Relaxed point defects in Mg4Ta2O9 (P-3c1)

Each is one defect in a periodic cell, named by the atoms that it adds and removes. Nearby atoms may have rearranged, and its site needn't be the most stable one. Unless it was free, the lattice is the bulk crystal's, which may come from another functional.

One interstitial Na atom (Mg32NaO72Ta16, charge -1, atomic moments summing to 1.6 μB), loosely relaxed in r2SCAN:
121
Lattice="10.3113 0 0 5.1556 8.9298 0 0 0 14.0305" pbc="T T T"
Mg 10.325 2.985 0.234
Mg 7.744 7.475 0.231
Mg 12.891 7.418 0.265
O 3.346 2.932 1.149
O 6.052 4.559 1.138
O 3.423 0.142 1.214
O 8.602 0.132 1.177
O 0.962 1.416 1.172
O 6.118 1.44 1.155
O 8.487 2.917 1.189
O 11.13 4.588 1.208
O 3.583 5.89 1.223
O 8.7 5.902 1.16
O 11.071 7.347 1.194
O 5.915 7.371 1.189
Ta 7.775 4.491 1.993
Ta 5.159 8.926 2
Ta 12.85 4.485 2.094
Ta 10.316 8.885 2.082
Na 5.161 2.978 2.329
Mg 2.566 1.463 2.65
Mg 10.311 5.948 2.648
Mg 7.762 1.487 2.659
Mg 5.147 5.983 2.675
O 6.726 0.024 3.504
O 9.577 1.294 3.504
O 4.381 1.4 3.545
O 1.8 3.093 3.498
O 6.963 3.163 3.533
O 9.217 4.447 3.495
O 6.984 5.743 3.497
O 12.097 5.85 3.506
O 9.502 7.553 3.499
O 14.719 7.648 3.51
O 6.641 8.913 3.504
O 4.187 4.442 3.553
Mg 10.317 2.969 4.36
Mg 7.717 7.433 4.362
Mg 12.891 7.46 4.378
Mg 5.14 2.974 4.679
Ta 12.878 4.483 4.924
Ta 10.296 8.92 4.928
Ta 7.736 4.455 5.017
Ta 5.157 8.927 5.016
O 11.054 1.544 5.838
O 8.695 3.028 5.828
O 11.141 4.323 5.793
O 8.474 6.005 5.826
O 13.643 6.04 5.811
O 6.117 7.491 5.827
O 11.292 7.508 5.811
O 8.564 8.79 5.807
O 13.76 8.814 5.84
O 5.884 1.542 5.884
O 3.54 3.076 5.896
O 6.049 4.339 5.9
Mg 10.333 5.955 6.737
Mg 2.593 1.493 6.757
Mg 7.708 1.476 6.785
Mg 5.128 5.953 6.782
Mg 10.32 2.985 7.217
Mg 12.879 7.429 7.208
Mg 7.74 7.454 7.22
Mg 5.137 2.961 7.333
O 1.711 0.126 8.199
O 6.885 0.114 8.206
O 4.168 1.413 8.228
O 9.338 1.429 8.201
O 1.819 2.906 8.203
O 6.984 2.907 8.224
O 4.304 4.602 8.229
O 9.452 4.594 8.188
O 6.768 5.903 8.2
O 11.91 5.886 8.192
O 4.401 7.379 8.203
O 9.564 7.361 8.191
Ta 10.306 0.003 9.01
Ta 7.737 4.476 9.001
Ta 12.877 4.462 8.999
Ta 10.317 8.91 8.999
Mg 2.575 1.474 9.676
Mg 7.74 1.49 9.681
Mg 10.311 5.949 9.661
Mg 5.147 5.961 9.681
O 8.819 0.002 10.527
O 0.744 1.29 10.522
O 5.909 1.277 10.502
O 3.312 3.168 10.502
O 8.49 3.181 10.512
O 6.246 4.478 10.504
O 11.395 4.467 10.519
O 8.482 5.759 10.517
O 13.622 5.76 10.515
O 5.897 7.638 10.525
O 11.057 7.624 10.519
O 8.82 8.91 10.511
Mg 5.158 2.971 11.251
Mg 10.313 2.973 11.361
Mg 7.728 7.443 11.36
Mg 12.892 7.442 11.368
Ta 10.31 0.002 12.033
Ta 7.743 4.474 12.016
Ta 12.884 4.465 12.02
Ta 10.313 8.909 12.02
O 4.378 1.552 12.771
O 9.56 1.556 12.843
O 6.775 3.016 12.78
O 11.917 3.04 12.834
O 9.451 4.34 12.843
O 4.32 4.352 12.783
O 6.984 6.016 12.84
O 12.151 6.013 12.846
O 9.337 7.496 12.841
O 6.875 8.804 12.843
O 12.03 8.789 12.835
O 14.499 7.508 12.851
Mg 2.589 1.496 13.83
Mg 7.72 1.475 13.814
Mg 5.146 5.952 13.823
Mg 10.334 5.956 13.822
Mg 5.143 2.95 13.995

One interstitial Na atom (Mg72NaO162Ta36, charge +1), relaxed in r2SCAN:
271
Lattice="-15.4669 0 0 -7.7335 -13.3947 0 -7.7335 4.4649 14.0305" pbc="T T T"
Mg -12.885 -10.42 0.228
Mg -7.743 -10.43 0.215
Mg -10.311 -5.954 0.227
Mg -5.157 -5.951 0.228
Mg -15.471 -5.94 0.215
Mg -12.891 -1.492 0.228
Mg -7.718 -1.492 0.216
Mg -2.578 -1.489 0.23
O -22.222 -11.97 1.197
O -17.115 -11.976 1.156
O -11.918 -11.971 1.188
O -14.728 -10.479 1.204
O -9.565 -10.486 1.185
O -19.858 -10.446 1.156
O -17.161 -8.835 1.155
O -12.034 -8.799 1.191
O -6.895 -8.803 1.174
O -19.651 -7.517 1.206
O -14.486 -7.488 1.174
O -9.342 -7.508 1.188
O -17.3 -6.026 1.197
O -12.141 -6.016 1.187
O -6.986 -6.024 1.192
O -14.609 -4.335 1.185
O -9.45 -4.338 1.188
O -4.296 -4.337 1.189
O -17.073 -3.043 1.187
O -11.913 -3.039 1.192
O -6.76 -3.042 1.185
O -14.719 -1.554 1.189
O -9.552 -1.571 1.174
O -4.409 -1.554 1.186
O -12.021 0.134 1.205
O -6.879 0.134 1.197
O -1.718 0.129 1.186
Ta -20.675 -8.913 2.002
Ta -15.425 -8.895 2.001
Ta -10.311 -8.935 2
Ta -18.046 -4.459 2.004
Ta -12.892 -4.464 2
Ta -7.73 -4.464 2
Ta -10.301 -0.056 2.002
Ta -15.472 -0.005 2.003
Ta -5.149 -0.003 2.003
Na -18.044 -10.419 2.342
Mg -20.642 -11.932 2.69
Mg -15.436 -11.912 2.69
Mg -10.309 -11.908 2.673
Mg -18.057 -7.413 2.69
Mg -12.865 -7.43 2.677
Mg -7.756 -7.428 2.677
Mg -15.468 -2.978 2.674
Mg -10.313 -3.004 2.677
Mg -5.156 -2.976 2.674
O -23.941 -12.105 3.509
O -18.782 -12.066 3.55
O -13.625 -12.099 3.514
O -21.357 -10.22 3.506
O -16.249 -10.234 3.549
O -11.053 -10.221 3.508
O -19.102 -8.957 3.55
O -13.979 -8.934 3.504
O -8.815 -8.932 3.507
O -21.363 -7.641 3.505
O -16.216 -7.65 3.506
O -11.049 -7.64 3.51
O -18.799 -5.751 3.515
O -13.638 -5.76 3.507
O -8.482 -5.751 3.51
O -16.556 -4.47 3.51
O -11.402 -4.473 3.51
O -6.245 -4.463 3.509
O -18.789 -3.175 3.509
O -13.635 -3.178 3.508
O -8.48 -3.17 3.507
O -16.213 -1.291 3.509
O -11.058 -1.287 3.504
O -5.903 -1.288 3.51
O -13.976 -0.012 3.515
O -8.827 0.008 3.507
O -3.665 -0.002 3.509
Mg -23.202 -10.423 4.347
Mg -15.469 -5.951 4.347
Mg -10.311 -5.954 4.35
Mg -18.045 -1.489 4.348
Mg -7.73 -1.489 4.347
Mg -12.877 -10.422 4.353
Mg -20.626 -5.943 4.354
Mg -12.897 -1.498 4.353
Mg -18.045 -10.417 4.683
Ta -20.627 -8.926 5.031
Ta -15.461 -8.929 5.03
Ta -10.307 -8.932 5.017
Ta -18.045 -4.465 5.022
Ta -12.892 -4.469 5.017
Ta -7.734 -4.462 5.017
Ta -15.468 -0.002 5.021
Ta -10.313 -0.005 5.03
Ta -5.155 -0.002 5.021
O -24.803 -10.356 5.829
O -14.496 -10.353 5.835
O -22.343 -9.058 5.828
O -12.029 -9.061 5.828
O -19.877 -7.378 5.835
O -14.716 -7.378 5.827
O -9.562 -7.378 5.83
O -22.229 -5.889 5.828
O -17.075 -5.895 5.831
O -11.918 -5.892 5.83
O -19.763 -4.595 5.834
O -14.611 -4.597 5.829
O -9.453 -4.594 5.83
O -17.298 -2.913 5.833
O -12.142 -2.913 5.827
O -6.986 -2.909 5.829
O -19.651 -1.424 5.833
O -14.495 -1.425 5.833
O -9.341 -1.427 5.827
O -17.185 -0.131 5.833
O -12.029 -0.131 5.835
O -6.878 -0.126 5.832
O -14.714 1.553 5.83
O -4.408 1.552 5.833
O -19.664 -10.332 5.905
O -17.159 -9.06 5.906
O -9.578 1.531 5.907
Mg -23.202 -7.439 6.791
Mg -18.046 -7.433 6.82
Mg -12.885 -7.442 6.791
Mg -20.621 -2.975 6.792
Mg -15.47 -2.978 6.791
Mg -10.313 -2.981 6.79
Mg -18.043 1.485 6.791
Mg -12.897 1.481 6.819
Mg -7.725 1.485 6.82
Mg -23.202 -10.424 7.244
Mg -12.883 -10.421 7.248
Mg -15.47 -5.951 7.245
Mg -10.311 -5.954 7.234
Mg -20.624 -5.948 7.248
Mg -18.045 -1.489 7.245
Mg -12.894 -1.494 7.248
Mg -7.729 -1.488 7.244
Mg -18.045 -10.42 7.394
O -26.521 -10.489 8.195
O -21.377 -10.484 8.215
O -16.203 -10.49 8.237
O -24.056 -8.804 8.193
O -18.905 -8.789 8.236
O -13.747 -8.801 8.2
O -21.595 -7.506 8.2
O -16.434 -7.502 8.216
O -11.281 -7.507 8.194
O -23.949 -6.018 8.195
O -18.795 -6.017 8.207
O -13.64 -6.021 8.193
O -21.479 -4.33 8.196
O -16.329 -4.337 8.201
O -11.171 -4.338 8.194
O -19.016 -3.041 8.203
O -13.868 -3.043 8.195
O -8.704 -3.038 8.192
O -21.368 -1.552 8.201
O -16.215 -1.554 8.202
O -11.059 -1.556 8.199
O -18.903 0.128 8.202
O -13.748 0.124 8.206
O -8.59 0.122 8.215
O -16.437 1.42 8.201
O -11.294 1.415 8.238
O -6.124 1.425 8.207
Ta -25.776 -8.932 9
Ta -20.638 -8.928 9.029
Ta -15.457 -8.919 9.03
Ta -23.2 -4.464 9
Ta -18.045 -4.463 9.018
Ta -12.892 -4.467 9
Ta -20.62 -0.002 9.018
Ta -15.469 -0.003 9.018
Ta -10.306 -0.016 9.03
Mg -23.196 -7.439 9.681
Mg -18.048 -7.441 9.704
Mg -12.888 -7.448 9.681
Mg -20.619 -2.976 9.685
Mg -15.47 -2.976 9.685
Mg -10.316 -2.977 9.68
Mg -18.044 1.484 9.685
Mg -12.888 1.483 9.704
Mg -7.73 1.489 9.705
O -27.266 -8.942 10.509
O -22.116 -8.925 10.529
O -16.956 -8.93 10.535
O -25.026 -7.649 10.5
O -19.882 -7.637 10.536
O -14.715 -7.641 10.529
O -17.301 -5.756 10.528
O -12.154 -5.758 10.5
O -22.447 -5.749 10.509
O -24.686 -4.456 10.5
O -19.536 -4.463 10.527
O -14.383 -4.468 10.521
O -22.454 -3.171 10.521
O -17.299 -3.175 10.525
O -12.154 -3.172 10.509
O -19.877 -1.292 10.525
O -14.723 -1.294 10.527
O -9.569 -1.297 10.529
O -22.112 0.001 10.528
O -16.958 -0.001 10.525
O -11.802 -0.007 10.536
O -19.874 1.29 10.527
O -14.721 1.288 10.528
O -9.566 1.288 10.535
O -17.296 3.17 10.521
O -12.145 3.174 10.534
O -6.984 3.176 10.536
Mg -25.778 -5.954 11.246
Mg -20.621 -5.952 11.361
Mg -15.472 -5.958 11.358
Mg -23.201 -1.484 11.358
Mg -18.044 -1.489 11.36
Mg -12.891 -1.49 11.362
Mg -20.622 2.974 11.363
Mg -15.461 2.973 11.358
Mg -10.311 2.976 11.368
Ta -25.774 -8.948 12.012
Ta -20.616 -8.928 12.039
Ta -15.467 -8.938 12.039
Ta -23.187 -4.454 12.011
Ta -18.045 -4.466 12.032
Ta -12.905 -4.46 12.012
Ta -20.622 -0.001 12.032
Ta -15.466 -0.001 12.032
Ta -10.317 0.003 12.039
O -24.064 -9.058 12.845
O -26.555 -7.379 12.784
O -16.212 -7.378 12.849
O -24.156 -5.915 12.783
O -19.017 -5.887 12.85
O -13.856 -5.887 12.845
O -26.623 -4.57 12.783
O -16.325 -4.597 12.845
O -23.947 -2.918 12.845
O -18.789 -2.911 12.848
O -21.595 -1.424 12.845
O -16.44 -1.422 12.849
O -24.061 -0.132 12.849
O -18.904 -0.133 12.848
O -16.212 1.554 12.845
O -13.86 3.042 12.849
O -29.214 -9.063 12.856
O -18.901 -9.06 12.853
O -21.368 -7.376 12.855
O -21.485 -4.594 12.852
O -13.635 -2.917 12.852
O -11.285 -1.424 12.856
O -13.749 -0.133 12.851
O -21.367 1.552 12.85
O -11.06 1.554 12.854
O -19.013 3.043 12.852
O -8.706 3.038 12.854
Mg -28.365 -7.446 13.801
Mg -23.192 -7.448 13.8
Mg -18.046 -7.442 13.806
Mg -25.777 -2.968 13.801
Mg -20.612 -2.971 13.797
Mg -15.478 -2.972 13.797
Mg -23.199 1.488 13.806
Mg -18.044 1.475 13.797
Mg -12.889 1.486 13.807
Mg -25.778 -5.955 13.974
